Relaxed structures from a DFT study of cyclo[CH2CH2CH2CH2CH] adsorbed on Sc/Si-terminated ScSi(010) (axes c < a < b)

They can include metastable forms and reference structures, such as a clean host or a free molecule. Learned potentials proposed many of the starting structures, and made any amorphous part.

A slab (C5H9Sc32Si32), relaxed in rev-vdW-DF2 with the first 32 atoms held:
78
Lattice="10.8048 0 0 -0.896 10.7675 0 0 0 25" pbc="T T F"
Sc 0.619 0.673 6
Sc 6.022 0.673 6
Sc 3.096 3.365 6
Sc 8.499 3.365 6
Sc 0.171 6.057 6
Sc 5.574 6.057 6
Sc 2.648 8.749 6
Sc 8.051 8.749 6
Si 3.321 0.673 6.562
Si 8.723 0.673 6.562
Si 0.395 3.365 6.562
Si 5.798 3.365 6.562
Si 2.873 6.057 6.562
Si 8.275 6.057 6.562
Si -0.053 8.749 6.562
Si 5.35 8.749 6.562
Si 4.559 2.019 8.182
Si 9.961 2.019 8.182
Si 1.634 4.711 8.182
Si 7.036 4.711 8.182
Si 4.111 7.403 8.182
Si 9.514 7.403 8.182
Si 1.186 10.095 8.182
Si 6.588 10.095 8.182
Sc 1.858 2.019 8.744
Sc 7.26 2.019 8.744
Sc 4.335 4.711 8.744
Sc 9.738 4.711 8.744
Sc 1.41 7.403 8.744
Sc 6.812 7.403 8.744
Sc 3.887 10.095 8.744
Sc 9.289 10.095 8.744
Sc 4.561 2.018 10.936
Sc 9.961 2.02 10.935
Sc 7.056 4.692 10.93
Sc 4.109 7.402 10.946
Sc 9.513 7.401 10.938
Sc 1.168 10.11 10.922
Sc 1.652 4.729 10.958
Sc 6.572 10.074 10.957
Si 1.859 2.041 11.5
Si 7.26 1.993 11.503
Si 4.342 4.706 11.495
Si 9.761 4.712 11.504
Si 1.402 7.409 11.493
Si 6.816 7.395 11.497
Si 3.879 10.1 11.489
Si 9.266 10.091 11.501
Si 5.637 5.995 13.072
Si 2.584 8.81 13.061
Si 6.012 0.62 13.18
Si 0.603 0.687 13.157
Si 8.517 3.348 13.163
Si 3.107 3.397 13.169
Si 0.221 6.07 13.184
Si 8.015 8.735 13.175
Sc 3.301 0.695 13.566
Sc 8.713 0.657 13.591
Sc 5.816 3.329 13.564
Sc 0.41 3.376 13.592
Sc 8.308 6.041 13.567
Sc -0.079 8.767 13.567
Sc 3.028 6.207 13.745
Sc 5.207 8.576 13.737
H 3.698 5.146 15.574
C 3.984 7.415 15.628
H 6.162 8.021 15.57
H 3.103 8.024 15.881
C 5.244 8.056 16.24
H 5.949 5.392 16.269
C 3.871 6.015 16.276
H 5.101 9.116 16.512
C 5.21 5.777 16.997
H 3.03 5.97 16.989
C 5.629 7.179 17.448
H 6.694 7.253 17.716
H 5.135 5.053 17.821
H 5.036 7.488 18.324

A slab (C5H9Sc32Si32), relaxed in rev-vdW-DF2 with the first 32 atoms held:
78
Lattice="10.8048 0 0 -0.896 10.7675 0 0 0 25" pbc="T T F"
Sc 0.619 0.673 6
Sc 6.022 0.673 6
Sc 3.096 3.365 6
Sc 8.499 3.365 6
Sc 0.171 6.057 6
Sc 5.574 6.057 6
Sc 2.648 8.749 6
Sc 8.051 8.749 6
Si 3.321 0.673 6.562
Si 8.723 0.673 6.562
Si 0.395 3.365 6.562
Si 5.798 3.365 6.562
Si 2.873 6.057 6.562
Si 8.275 6.057 6.562
Si -0.053 8.749 6.562
Si 5.35 8.749 6.562
Si 4.559 2.019 8.182
Si 9.961 2.019 8.182
Si 1.634 4.711 8.182
Si 7.036 4.711 8.182
Si 4.111 7.403 8.182
Si 9.514 7.403 8.182
Si 1.186 10.095 8.182
Si 6.588 10.095 8.182
Sc 1.858 2.019 8.744
Sc 7.26 2.019 8.744
Sc 4.335 4.711 8.744
Sc 9.738 4.711 8.744
Sc 1.41 7.403 8.744
Sc 6.812 7.403 8.744
Sc 3.887 10.095 8.744
Sc 9.289 10.095 8.744
Sc 4.559 2.019 10.949
Sc 9.963 2.019 10.937
Sc 1.617 4.727 10.928
Sc 4.11 7.404 10.936
Sc 9.514 7.401 10.935
Sc 6.607 10.079 10.923
Sc 7.02 4.694 10.958
Sc 1.204 10.114 10.958
Si 1.856 2.023 11.495
Si 7.266 2.014 11.492
Si 4.327 4.715 11.495
Si 9.716 4.709 11.503
Si 1.41 7.428 11.503
Si 6.812 7.382 11.501
Si 3.893 10.092 11.494
Si 9.314 10.096 11.501
Si 6.087 0.612 13.059
Si 3.035 3.415 13.071
Si 0.663 0.685 13.169
Si 8.455 3.352 13.181
Si 5.565 6.022 13.173
Si 0.156 6.073 13.162
Si 8.068 8.733 13.158
Si 2.657 8.794 13.178
Sc 8.753 0.655 13.565
Sc 0.363 3.382 13.563
Sc 8.263 6.044 13.593
Sc 2.856 6.085 13.564
Sc 5.368 8.727 13.564
Sc -0.041 8.762 13.591
Sc 5.657 3.222 13.741
Sc 3.486 0.831 13.78
H 2.104 1.37 15.64
C 4.892 2.042 15.614
H 5.995 1.896 15.683
H 3.254 10.689 15.698
H 4.452 4.223 15.8
C 4.162 0.886 16.282
H 2.243 3.581 16.324
C 4.425 3.28 16.397
C 2.756 1.46 16.542
C 2.98 2.956 16.856
H 4.629 0.568 17.235
H 2.218 0.916 17.332
H 5.07 3.468 17.276
H 2.861 3.158 17.93

A slab (C5H9Sc32Si32), relaxed in rev-vdW-DF2 with the first 32 atoms held:
78
Lattice="10.8048 0 0 -0.896 10.7675 0 0 0 25" pbc="T T F"
Sc 0.619 0.673 6
Sc 6.022 0.673 6
Sc 3.096 3.365 6
Sc 8.499 3.365 6
Sc 0.171 6.057 6
Sc 5.574 6.057 6
Sc 2.648 8.749 6
Sc 8.051 8.749 6
Si 3.321 0.673 6.562
Si 8.723 0.673 6.562
Si 0.395 3.365 6.562
Si 5.798 3.365 6.562
Si 2.873 6.057 6.562
Si 8.275 6.057 6.562
Si -0.053 8.749 6.562
Si 5.35 8.749 6.562
Si 4.559 2.019 8.182
Si 9.961 2.019 8.182
Si 1.634 4.711 8.182
Si 7.036 4.711 8.182
Si 4.111 7.403 8.182
Si 9.514 7.403 8.182
Si 1.186 10.095 8.182
Si 6.588 10.095 8.182
Sc 1.858 2.019 8.744
Sc 7.26 2.019 8.744
Sc 4.335 4.711 8.744
Sc 9.738 4.711 8.744
Sc 1.41 7.403 8.744
Sc 6.812 7.403 8.744
Sc 3.887 10.095 8.744
Sc 9.289 10.095 8.744
Sc 4.56 2.018 10.936
Sc 9.961 2.02 10.935
Sc 7.053 4.694 10.928
Sc 4.111 7.403 10.949
Sc 9.512 7.402 10.937
Sc 1.168 10.111 10.922
Sc 1.65 4.728 10.958
Sc 6.571 10.076 10.957
Si 1.858 2.04 11.501
Si 7.26 1.993 11.503
Si 4.343 4.707 11.495
Si 9.759 4.712 11.502
Si 1.404 7.408 11.492
Si 6.814 7.398 11.495
Si 3.882 10.098 11.493
Si 9.265 10.093 11.501
Si 5.635 6.006 13.071
Si 2.584 8.811 13.057
Si 6.013 0.627 13.179
Si 0.602 0.688 13.158
Si 8.514 3.348 13.162
Si 3.105 3.4 13.173
Si 0.216 6.07 13.18
Si 8.008 8.737 13.169
Sc 3.302 0.695 13.564
Sc 8.711 0.659 13.591
Sc 5.814 3.336 13.563
Sc 0.407 3.378 13.592
Sc 8.308 6.039 13.562
Sc -0.083 8.767 13.564
Sc 3.013 6.2 13.743
Sc 5.185 8.59 13.778
C 3.77 7.393 15.61
H 6.572 7.967 15.635
H 2.672 7.572 15.679
H 4.583 9.489 15.718
H 4.145 5.196 15.769
H 6.368 5.757 16.32
C 4.539 8.518 16.29
C 4.196 6.132 16.378
C 5.924 7.894 16.54
C 5.649 6.405 16.848
H 4.082 8.839 17.247
H 3.541 5.95 17.25
H 6.484 8.415 17.331
H 5.752 6.197 17.922

A slab (C5H9Sc32Si32), relaxed in rev-vdW-DF2 with the first 32 atoms held:
78
Lattice="10.8048 0 0 -0.896 10.7675 0 0 0 25" pbc="T T F"
Sc 0.619 0.673 6
Sc 6.022 0.673 6
Sc 3.096 3.365 6
Sc 8.499 3.365 6
Sc 0.171 6.057 6
Sc 5.574 6.057 6
Sc 2.648 8.749 6
Sc 8.051 8.749 6
Si 3.321 0.673 6.562
Si 8.723 0.673 6.562
Si 0.395 3.365 6.562
Si 5.798 3.365 6.562
Si 2.873 6.057 6.562
Si 8.275 6.057 6.562
Si -0.053 8.749 6.562
Si 5.35 8.749 6.562
Si 4.559 2.019 8.182
Si 9.961 2.019 8.182
Si 1.634 4.711 8.182
Si 7.036 4.711 8.182
Si 4.111 7.403 8.182
Si 9.514 7.403 8.182
Si 1.186 10.095 8.182
Si 6.588 10.095 8.182
Sc 1.858 2.019 8.744
Sc 7.26 2.019 8.744
Sc 4.335 4.711 8.744
Sc 9.738 4.711 8.744
Sc 1.41 7.403 8.744
Sc 6.812 7.403 8.744
Sc 3.887 10.095 8.744
Sc 9.289 10.095 8.744
Sc 9.98 2 10.925
Sc 1.634 4.711 10.938
Sc 7.036 4.709 10.943
Sc 4.094 7.418 10.926
Sc 1.187 10.096 10.936
Sc 6.59 10.094 10.937
Sc 4.574 2.036 10.957
Sc 9.498 7.385 10.956
Si 1.878 2.021 11.503
Si 7.267 2.013 11.492
Si 4.329 4.718 11.496
Si 9.743 4.703 11.494
Si 1.387 7.4 11.502
Si 6.806 7.407 11.492
Si 3.889 10.115 11.503
Si 9.29 10.071 11.504
Si 8.56 3.308 13.067
Si 5.516 6.115 13.07
Si 0.635 0.659 13.161
Si 6.032 0.709 13.173
Si 3.132 3.377 13.18
Si 0.133 6.045 13.176
Si 8.042 8.705 13.177
Si 2.633 8.763 13.16
Sc 8.74 0.648 13.57
Sc 3.333 0.686 13.592
Sc 0.418 3.351 13.568
Sc 2.846 6.074 13.569
Sc -0.063 8.735 13.591
Sc 5.332 8.772 13.568
Sc 5.926 3.499 13.718
Sc 8.14 5.895 13.726
C 6.897 4.547 15.589
H 5.864 4.889 15.838
H 8.905 5.42 15.751
H 7.575 6.626 15.99
H 8.187 2.875 16.107
C 7.868 5.569 16.178
H 6.471 2.501 16.381
C 7.224 3.309 16.442
C 7.994 5.266 17.699
C 7.37 3.858 17.878
H 9.046 5.293 18.022
H 6.375 3.941 18.341
H 7.456 6.022 18.289
H 7.979 3.209 18.525
